Relaxed structures from a DFT study of the gas-phase protolysis TiCpCl3 + HCOOH → Ti(HCOO)CpCl2 + HCl

They can include metastable forms and fragments. Learned potentials proposed many of the starting structures.

A free molecule (6 C, 2 Cl, 6 H, 2 O and 1 Ti atoms, singlet), relaxed in ωB97X-D3(BJ):
17
pbc="F F F"
Ti 0.151 0.603 0.85
C 0.013 -1.718 0.685
H 0.706 -2.329 1.26
C -1.239 -1.23 1.141
H -1.673 -1.402 2.126
C -1.801 -0.435 0.11
H -2.742 0.108 0.166
C -0.882 -0.4 -0.965
H -0.975 0.174 -1.886
C 0.24 -1.196 -0.609
H 1.135 -1.322 -1.217
Cl 1.508 0.182 2.555
Cl -1.23 2.15 1.639
O 1.218 1.563 -0.291
C 1.712 1.699 -1.521
H 2.391 2.575 -1.589
O 1.468 0.979 -2.453

The reactants' complex (6 C, 3 Cl, 7 H, 2 O and 1 Ti atoms, singlet), relaxed in ωB97X-D3(BJ):
19
pbc="F F F"
Ti 1.284 -0.18 0.026
C 0.45 0.015 2.177
H 0.622 -0.807 2.873
C -0.645 0.129 1.278
H -1.459 -0.582 1.15
C -0.45 1.289 0.497
H -1.091 1.606 -0.324
C 0.77 1.893 0.906
H 1.231 2.771 0.455
C 1.313 1.115 1.96
H 2.261 1.295 2.463
Cl 0.669 -2.331 -0.097
Cl 3.461 -0.324 0.357
Cl 1.13 0.532 -2.057
O -2.282 -0.418 -1.37
C -2.238 -1.04 -2.402
H -2.946 -0.897 -3.243
O -1.353 -1.988 -2.699
H -0.727 -2.08 -1.95
